Relaxed structures: Fm-3m Ag(111) on R-3m Ca2PI(0001)

9 cells of Ag(111) on 4 of Ca2PI(0001), with [1-10] along [1-210]; the film is strained by −0.9% and −0.9% in the plane and +0.9% along its normal. The learned potential PET-MAD placed the film on the substrate, for up to three pairs of terminations. DFT then relaxed up to 6 Å on each side of the interface, with the rest of the substrate held and the rest of the film rigid, and the same atoms of each slab alone.

The interface (Ag45Ca24I12P12), relaxed in r2SCAN+rVV10:
93
Lattice="-8.578 0 0 4.289 -7.4288 0 0 0 48" pbc="T T F"
I 2.019 -6.265 7.149
I -0.126 -2.55 7.149
Ca 2.006 -3.798 9.195
Ca -0.139 -0.083 9.195
Ca 0.105 -7.373 9.374
Ca -2.04 -3.659 9.374
P -4.289 -4.953 10.581
P -6.433 -1.239 10.581
P -0.006 -4.959 10.817
P -2.15 -1.245 10.817
Ca -2.199 -6.225 12.057
Ca 2.193 -6.166 12.137
Ca -4.344 -2.511 12.057
Ca 0.048 -2.452 12.137
I -2.144 -3.714 14.37
I 2.145 -3.714 14.37
I -4.289 0 14.37
I 0 0 14.37
Ca -4.289 -4.952 16.654
Ca 0 -4.952 16.654
Ca -6.434 -1.238 16.654
Ca -2.144 -1.238 16.654
P -2.145 -6.191 18.06
P 2.144 -6.191 18.06
P -4.289 -2.476 18.06
P 0 -2.476 18.06
Ca -2.144 -3.714 19.467
Ca 2.145 -3.714 19.467
Ca -4.289 0 19.467
Ca 0 0 19.467
I -4.289 -4.952 21.75
I 0 -4.952 21.75
I -6.434 -1.238 21.75
I -2.144 -1.238 21.75
Ca -2.129 -6.188 24.014
Ca 2.128 -6.205 23.994
Ca -4.275 -2.471 24.014
Ca -0.014 -2.49 23.993
P -6.419 -3.712 25.345
P -8.563 0 25.344
P -2.158 -3.727 25.448
P -4.305 -0.017 25.455
Ca -4.332 -4.989 26.761
Ca 0.054 -4.931 26.824
Ca -6.484 -1.276 26.775
Ca -2.089 -1.212 26.826
I 2.193 -6.164 28.8
I 0.026 -2.473 28.805
Ag -1.488 -7.274 31.435
Ag -2.909 -4.813 31.438
Ag -4.342 -2.329 31.433
Ag -4.317 -7.275 31.526
Ag 1.353 -7.306 31.528
Ag -5.751 -4.782 31.52
Ag -0.074 -4.823 31.531
Ag -7.167 -2.325 31.519
Ag -1.519 -2.335 31.522
Ag -2.9 -6.457 33.849
Ag -4.326 -3.985 33.844
Ag -5.759 -1.504 33.842
Ag -0.046 -6.462 33.861
Ag 2.817 -6.462 33.859
Ag -1.478 -3.982 33.859
Ag 1.384 -3.986 33.851
Ag -2.905 -1.508 33.856
Ag -0.046 -1.508 33.856
Ag -4.3 -5.658 36.201
Ag -1.441 -5.658 36.201
Ag 1.419 -5.658 36.201
Ag -5.73 -3.182 36.201
Ag -2.87 -3.182 36.201
Ag -0.011 -3.182 36.201
Ag -7.159 -0.706 36.201
Ag -4.3 -0.706 36.201
Ag -1.441 -0.706 36.201
Ag -4.299 -7.313 38.571
Ag -1.44 -7.313 38.571
Ag 1.419 -7.313 38.571
Ag -5.729 -4.837 38.571
Ag -2.87 -4.837 38.571
Ag -0.01 -4.837 38.571
Ag -7.159 -2.36 38.571
Ag -4.299 -2.36 38.571
Ag -1.44 -2.36 38.571
Ag -2.87 -6.484 40.952
Ag -0.011 -6.484 40.952
Ag 2.848 -6.484 40.952
Ag -4.3 -4.008 40.952
Ag -1.441 -4.008 40.952
Ag 1.419 -4.008 40.952
Ag -5.73 -1.532 40.952
Ag -2.87 -1.532 40.952
Ag -0.011 -1.532 40.952

The strained slab of Fm-3m Ag(111) alone (Ag45), relaxed in r2SCAN+rVV10:
45
Lattice="-8.578 0 0 4.289 -7.4288 0 0 0 23.04" pbc="T T F"
Ag -4.317 -7.283 6.769
Ag -1.457 -7.285 6.769
Ag 1.403 -7.287 6.77
Ag -5.749 -4.81 6.769
Ag -2.888 -4.808 6.769
Ag -0.029 -4.809 6.769
Ag -7.174 -2.333 6.77
Ag -4.317 -2.335 6.769
Ag -1.456 -2.329 6.767
Ag -2.887 -6.46 9.155
Ag -0.026 -6.461 9.156
Ag 2.833 -6.464 9.156
Ag -4.318 -3.984 9.154
Ag -1.457 -3.986 9.152
Ag 1.403 -3.987 9.155
Ag -5.746 -1.505 9.155
Ag -2.886 -1.509 9.156
Ag -0.024 -1.51 9.155
Ag -4.318 -5.636 11.522
Ag -1.459 -5.636 11.522
Ag 1.401 -5.636 11.522
Ag -5.748 -3.159 11.522
Ag -2.888 -3.159 11.522
Ag -0.029 -3.159 11.522
Ag -7.177 -0.683 11.522
Ag -4.318 -0.683 11.522
Ag -1.459 -0.683 11.522
Ag -4.317 -7.29 13.891
Ag -1.458 -7.29 13.891
Ag 1.401 -7.29 13.891
Ag -5.747 -4.814 13.891
Ag -2.888 -4.814 13.891
Ag -0.028 -4.814 13.891
Ag -7.177 -2.338 13.891
Ag -4.317 -2.338 13.891
Ag -1.458 -2.338 13.891
Ag -2.888 -6.462 16.273
Ag -0.029 -6.462 16.273
Ag 2.83 -6.462 16.273
Ag -4.318 -3.985 16.273
Ag -1.459 -3.985 16.273
Ag 1.401 -3.985 16.273
Ag -5.748 -1.509 16.273
Ag -2.889 -1.509 16.273
Ag -0.029 -1.509 16.273
